Relaxed structures: C2/m Nb2Se(001) on Pca21 HfO2(110)

3 cells of Nb2Se(001) on 2 of HfO2(110), with [1-30] along [1-11]; the film is strained by +3.5% and −2.0% in the plane and −0.5% along its normal. The learned potential PET-MAD placed the film on the substrate, for up to three pairs of terminations. DFT then relaxed up to 6 Å on each side of the interface, with the rest of the substrate held and the rest of the film rigid, and the same atoms of each slab alone.

The interface (40 Hf, 48 Nb, 80 O and 24 Se atoms), relaxed in r2SCAN+rVV10:
192
Lattice="5.0371 7.2403 0 -5.0371 7.2403 0 0 0 48" pbc="T T F"
O 1.214 3.314 6.596
O -1.636 7.713 6.628
O 3.401 7.713 6.628
O 1.214 10.554 6.596
O -1.217 3.242 6.772
O -1.217 10.482 6.772
Hf 0.032 4.904 7.039
Hf 0.032 12.144 7.039
Hf -0.059 1.577 7.073
O -4.189 6.813 7.119
O 0.848 6.813 7.119
Hf -0.059 8.818 7.073
O -1.772 5.319 7.931
O 3.265 5.319 7.931
Hf -2.51 10.6 8.349
Hf 2.527 10.6 8.349
Hf -2.496 7.155 8.372
Hf 2.541 7.156 8.372
O -3.765 8.915 8.698
O 1.272 8.915 8.698
O 0.751 4.509 8.799
O -1.222 8.872 8.807
O 3.815 8.872 8.807
O 0.751 11.749 8.799
O -1.814 3.944 10.22
O -3.779 6.786 10.172
O 1.259 6.786 10.172
O -1.814 11.184 10.22
O -1.259 6.699 10.314
O 3.778 6.699 10.314
Hf 0.021 1.244 10.486
Hf 0.021 8.484 10.486
Hf -0.022 5.037 10.632
Hf -0.022 12.277 10.632
O 0.703 3.073 11.081
O 0.703 10.313 11.081
O -1.825 8.817 11.526
O 3.213 8.817 11.526
Hf -2.515 6.875 12.032
Hf 2.521 6.875 12.032
Hf -2.516 10.617 12.159
Hf 2.521 10.617 12.159
O 1.261 5.201 12.305
O 1.261 12.441 12.305
O -1.258 5.086 12.415
O -4.343 7.928 12.38
O 0.694 7.928 12.38
O -1.258 12.326 12.415
O 1.261 3.036 13.821
O 1.261 10.276 13.821
O -1.258 2.921 13.931
O -1.825 7.435 13.856
O 3.213 7.435 13.856
O -1.258 10.162 13.931
Hf 0.003 4.745 14.077
Hf 0.003 11.985 14.077
Hf 0.003 1.247 14.204
Hf 0.003 8.488 14.204
O -4.343 6.545 14.71
O 0.694 6.545 14.71
O -1.825 5.05 15.143
O 3.213 5.05 15.143
Hf -2.516 10.348 15.649
Hf 2.521 10.348 15.649
Hf -2.516 6.85 15.777
Hf 2.521 6.85 15.777
O -3.776 8.674 15.922
O 1.261 8.674 15.922
O 0.694 4.16 15.997
O -1.258 8.559 16.033
O 3.779 8.559 16.033
O 0.694 11.401 15.997
O -3.776 6.509 17.438
O 1.261 6.509 17.438
O -1.825 3.668 17.473
O -1.258 6.394 17.548
O 3.779 6.394 17.548
O -1.825 10.908 17.473
Hf 0.003 0.978 17.694
Hf 0.003 8.218 17.694
Hf 0.003 4.721 17.822
Hf 0.003 11.961 17.822
O 0.698 2.778 18.321
O 0.691 10.016 18.311
O -1.804 8.53 18.78
O 3.213 8.516 18.76
Hf -2.531 6.565 19.239
Hf 2.508 6.571 19.242
Hf -2.513 10.335 19.391
Hf 2.509 10.337 19.367
O 1.259 4.916 19.523
O 1.255 12.151 19.525
O -4.311 7.662 19.616
O 0.73 7.665 19.644
O -1.258 4.789 19.652
O -1.248 12.01 19.709
O -1.749 7.059 21.047
O -1.268 2.62 21.067
O 1.265 2.818 21.083
O 3.286 6.982 21.069
O 1.251 10.068 21.079
O -1.287 9.923 21.192
Hf -0.029 4.477 21.357
Hf -0.025 0.962 21.45
Hf -0.023 8.24 21.487
Hf -0.015 11.684 21.455
O -4.311 6.23 21.914
O 0.751 6.225 21.978
O -1.76 4.768 22.455
Hf 2.563 10.01 22.78
Hf -2.526 6.67 22.865
Hf 2.52 6.701 22.919
Hf -2.612 9.966 22.863
O -1.71 11.95 22.871
O -3.767 8.319 22.984
O 1.313 8.402 22.98
O -1.324 8.328 23.191
O 3.752 8.293 23.171
O 0.551 3.747 23.312
O 0.951 11.17 23.362
Nb 0.061 4.256 25.281
Se -1.744 6.22 25.44
Nb 1.43 11.539 25.398
Se -0.08 13.646 25.413
Se 1.585 6.363 25.467
Nb -1.706 11.583 25.502
Se -0.124 9.437 25.834
Se 3.264 9.599 25.806
Se -3.384 9.456 25.87
Nb -3.436 7.13 27.431
Nb -0.092 7.151 27.433
Nb 3.285 7.179 27.439
Nb -1.759 4.576 27.602
Nb 1.594 4.598 27.603
Nb -0.089 11.872 27.64
Nb -0.081 2.294 27.843
Nb 1.589 9.542 27.828
Nb -1.746 9.54 27.858
Nb -1.758 7.005 29.694
Nb 1.6 7.014 29.688
Nb -0.081 14.261 29.692
Nb -0.08 4.731 29.893
Nb 3.278 4.731 29.893
Nb 1.599 11.971 29.893
Nb -3.44 9.41 30.135
Nb -0.082 9.41 30.135
Nb 3.276 9.41 30.135
Se -3.437 7.032 31.712
Se -0.079 7.032 31.712
Se 3.279 7.032 31.712
Se -0.08 2.972 32.083
Se -1.759 10.212 32.083
Se 1.599 10.212 32.083
Nb -1.758 5.005 32.248
Nb 1.6 5.005 32.248
Nb -0.079 12.245 32.248
Nb -0.08 3.867 34.546
Nb -1.759 11.107 34.546
Nb 1.599 11.107 34.546
Se -1.76 5.897 34.707
Se 1.598 5.897 34.707
Se -0.081 13.137 34.707
Se -3.438 9.077 35.082
Se -0.08 9.077 35.082
Se 3.278 9.077 35.082
Nb -3.44 6.693 36.659
Nb -0.082 6.693 36.659
Nb 3.276 6.693 36.659
Nb -1.761 4.132 36.901
Nb 1.597 4.132 36.901
Nb -0.082 11.373 36.901
Nb -0.08 1.84 37.092
Nb -1.759 9.08 37.092
Nb 1.599 9.08 37.092
Nb -1.759 6.622 38.973
Nb 1.599 6.622 38.973
Nb -0.08 13.863 38.973
Nb -0.079 4.249 39.136
Nb -1.758 11.489 39.136
Nb 1.6 11.489 39.136
Nb -3.438 8.973 39.412
Nb -0.08 8.973 39.412
Nb 3.278 8.973 39.412
Se -3.437 6.691 41.054
Se -0.079 6.691 41.054
Se 3.279 6.691 41.054
Nb -1.758 4.621 41.178
Nb 1.6 4.621 41.178
Nb -0.079 11.861 41.178
Se -0.079 2.589 41.404
Se -1.758 9.83 41.404
Se 1.6 9.83 41.404

The strained slab of C2/m Nb2Se(001) alone (48 Nb and 24 Se atoms), relaxed in r2SCAN+rVV10:
72
Lattice="5.0371 7.2403 0 -5.0371 7.2403 0 0 0 30.24" pbc="T T F"
Se -1.769 6.393 7.083
Se 1.589 6.393 7.083
Se -0.09 13.634 7.083
Nb -0.09 4.377 7.33
Nb -1.769 11.617 7.33
Nb 1.589 11.617 7.33
Se 1.589 2.293 7.469
Se -0.09 9.533 7.469
Se 3.268 9.533 7.469
Nb -3.448 7.241 9.094
Nb -0.09 7.241 9.094
Nb 3.268 7.241 9.094
Nb -1.769 4.71 9.374
Nb 1.589 4.71 9.374
Nb -0.09 11.951 9.374
Nb -0.09 2.371 9.529
Nb -1.769 9.611 9.529
Nb 1.589 9.611 9.529
Nb -1.769 7.128 11.406
Nb 1.589 7.128 11.406
Nb 4.947 7.128 11.406
Nb -0.09 4.844 11.617
Nb 3.268 4.844 11.617
Nb 1.589 12.084 11.617
Nb 1.587 2.283 11.86
Nb -0.092 9.523 11.86
Nb 3.266 9.523 11.86
Se -3.447 7.145 13.436
Se -0.089 7.145 13.436
Se 3.269 7.145 13.436
Se -0.09 3.085 13.807
Se -1.769 10.325 13.807
Se 1.589 10.325 13.807
Nb -1.769 5.118 13.972
Nb 1.589 5.118 13.972
Nb -0.09 12.358 13.972
Nb -0.091 3.98 16.27
Nb -1.77 11.22 16.27
Nb 1.588 11.22 16.27
Se -1.77 6.01 16.431
Se 1.588 6.01 16.431
Se -0.091 13.25 16.431
Se -3.448 9.19 16.806
Se -0.09 9.19 16.806
Se 3.268 9.19 16.806
Nb -3.45 6.806 18.383
Nb -0.092 6.806 18.383
Nb 3.266 6.806 18.383
Nb -1.771 4.245 18.625
Nb 1.587 4.245 18.625
Nb -0.092 11.486 18.625
Nb -0.09 1.953 18.816
Nb -1.769 9.193 18.816
Nb 1.589 9.193 18.816
Nb -1.769 6.736 20.697
Nb 1.589 6.736 20.697
Nb -0.09 13.976 20.697
Nb -0.089 4.362 20.861
Nb -1.769 11.603 20.861
Nb 1.589 11.603 20.861
Nb -3.449 9.086 21.136
Nb -0.09 9.086 21.136
Nb 3.268 9.086 21.136
Se -3.447 6.804 22.778
Se -0.089 6.804 22.778
Se 3.269 6.804 22.778
Nb -1.769 4.734 22.902
Nb 1.589 4.734 22.902
Nb -0.09 11.974 22.902
Se -0.089 2.703 23.128
Se -1.768 9.943 23.128
Se 1.59 9.943 23.128

The interface (40 Hf, 48 Nb, 80 O and 24 Se atoms), relaxed in r2SCAN+rVV10:
192
Lattice="5.0371 7.2403 0 -5.0371 7.2403 0 0 0 50.4" pbc="T T F"
O -2.242 5.448 7.489
O 2.795 5.448 7.489
Hf 2.341 3.586 8.255
Hf 2.341 10.826 8.255
Hf -2.443 7.216 8.423
Hf 2.594 7.216 8.423
O -1.235 8.839 8.373
O 3.802 8.839 8.373
O -3.692 8.886 8.376
O 1.345 8.886 8.376
O 0.573 4.338 8.535
O 0.573 11.579 8.535
O -3.801 6.777 9.876
O 1.236 6.777 9.876
Hf 0.006 1.331 9.999
O -1.897 4.017 9.961
O -1.252 6.713 10.03
O 3.785 6.713 10.03
Hf 0.006 8.572 9.999
O -1.897 11.258 9.961
Hf 0.004 5.002 10.316
Hf 0.004 12.242 10.316
O 0.665 3.06 10.837
O 0.665 10.3 10.837
O -1.849 8.843 11.192
O 3.188 8.843 11.192
Hf -2.545 6.926 11.775
Hf 2.492 6.926 11.775
Hf -2.531 10.608 11.905
Hf 2.506 10.608 11.905
O 1.266 5.207 12.028
O 1.266 12.447 12.028
O -1.259 5.075 12.13
O -4.348 7.936 12.082
O 0.689 7.936 12.082
O -1.259 12.315 12.13
O 1.261 3.036 13.543
O 1.261 10.276 13.543
O -1.825 7.435 13.579
O 3.213 7.435 13.579
O -1.258 2.921 13.654
O -1.258 10.162 13.654
Hf 0.003 4.745 13.799
Hf 0.003 11.985 13.799
Hf 0.003 1.247 13.927
Hf 0.003 8.488 13.927
O -4.343 6.545 14.433
O 0.694 6.545 14.433
O -1.825 5.05 14.865
O 3.213 5.05 14.865
Hf -2.516 10.348 15.372
Hf 2.521 10.348 15.372
Hf -2.516 6.85 15.499
Hf 2.521 6.85 15.499
O -3.776 8.674 15.645
O 1.261 8.674 15.645
O 0.694 4.16 15.72
O 0.694 11.401 15.72
O -1.258 8.559 15.755
O 3.779 8.559 15.755
O -1.825 3.668 17.196
O -3.776 6.509 17.161
O 1.261 6.509 17.161
O -1.825 10.908 17.196
O -1.258 6.394 17.271
O 3.779 6.394 17.271
Hf 0.003 0.978 17.416
Hf 0.003 8.218 17.416
Hf 0.003 4.721 17.544
Hf 0.003 11.961 17.544
O 0.694 2.778 18.05
O 0.694 10.018 18.05
O -1.825 8.524 18.483
O 3.213 8.524 18.483
Hf -2.515 6.581 18.989
Hf 2.521 6.581 18.989
Hf -2.515 10.323 19.116
Hf 2.521 10.323 19.116
O 1.261 4.907 19.262
O -4.343 7.634 19.337
O 0.694 7.634 19.337
O 1.261 12.147 19.262
O -1.258 4.792 19.372
O -1.258 12.033 19.372
O 1.262 9.963 20.749
O 1.268 2.74 20.783
O -1.829 7.141 20.833
O 3.214 7.087 20.836
O -1.265 2.631 20.895
O -1.274 9.909 20.907
Hf -0.007 4.451 21.015
Hf 0.038 11.673 20.998
Hf -0.023 0.933 21.146
Hf -0.012 8.193 21.149
O -4.347 6.247 21.632
O 0.703 6.245 21.644
O -1.775 4.763 22.174
O -1.623 11.981 22.424
Hf -2.567 10.046 22.653
Hf 2.544 10.09 22.704
Hf -2.554 6.542 22.824
Hf 2.489 6.596 22.834
O 0.684 3.854 22.909
O -3.791 8.363 22.9
O 1.258 8.395 22.877
O 0.742 11.106 22.869
O -1.279 8.337 23.026
O 3.768 8.309 23.003
O 1.151 6.234 24.35
O -3.931 6.118 24.35
O -1.314 6.243 24.446
Hf -0.376 11.722 24.398
O -1.834 3.36 24.525
O 3.669 6.312 24.538
Hf 0.01 0.566 24.552
Hf -0.159 4.56 24.59
Hf 0.009 7.887 24.563
O -2.151 10.596 24.583
O 0.355 9.884 25.061
O 0.434 2.544 25.295
Nb -2.987 9.938 26.632
Nb -1.192 2.678 26.748
Se 2.168 7.859 26.902
Se -1.352 7.9 26.96
Nb 0.458 9.82 27.148
Se -4.593 7.736 27.196
Se 0.433 4.844 27.273
Se -1.242 11.887 27.343
Se -2.901 4.648 27.355
Nb -2.878 6.967 29.015
Nb 0.444 7.026 28.962
Nb 3.741 6.994 29.009
Nb 0.451 2.33 29.175
Nb -1.282 9.547 29.184
Nb 2.165 9.525 29.198
Nb -1.203 4.593 29.338
Nb 2.076 4.601 29.334
Nb 0.441 11.815 29.394
Nb -4.594 7.106 31.244
Nb -1.232 7.113 31.248
Nb 2.113 7.105 31.254
Nb -1.239 2.153 31.441
Nb -2.918 9.393 31.441
Nb 0.44 9.393 31.441
Nb -2.92 4.714 31.684
Nb 0.438 4.714 31.684
Nb -1.241 11.954 31.684
Se -2.917 7.092 33.261
Se 0.441 7.092 33.261
Se 3.799 7.092 33.261
Se -1.239 3.912 33.631
Se 2.119 3.912 33.631
Se 0.44 11.152 33.631
Nb 0.44 1.879 33.797
Nb -1.238 9.119 33.797
Nb 2.119 9.119 33.797
Nb -1.24 3.017 36.094
Nb -2.919 10.257 36.094
Nb 0.439 10.257 36.094
Se 0.439 0.987 36.255
Se -1.24 8.227 36.255
Se 2.118 8.227 36.255
Se -2.918 5.047 36.631
Se 0.44 5.047 36.631
Se -1.239 12.287 36.631
Nb -2.92 7.431 38.208
Nb 0.438 7.431 38.208
Nb 3.796 7.431 38.208
Nb 0.438 2.751 38.449
Nb -1.241 9.992 38.449
Nb 2.117 9.992 38.449
Nb -1.239 5.044 38.64
Nb 2.119 5.044 38.64
Nb 0.44 12.284 38.64
Nb -4.597 7.502 40.522
Nb -1.239 7.502 40.522
Nb 2.119 7.502 40.522
Nb -1.239 2.634 40.685
Nb -2.918 9.875 40.685
Nb 0.44 9.875 40.685
Nb -2.919 5.151 40.961
Nb 0.44 5.151 40.961
Nb -1.24 12.391 40.961
Se -2.918 7.433 42.602
Se 0.441 7.433 42.602
Se 3.799 7.433 42.602
Nb 0.44 2.263 42.726
Nb -1.239 9.503 42.726
Nb 2.119 9.503 42.726
Se -1.238 4.294 42.953
Se 2.12 4.294 42.953
Se 0.441 11.534 42.953
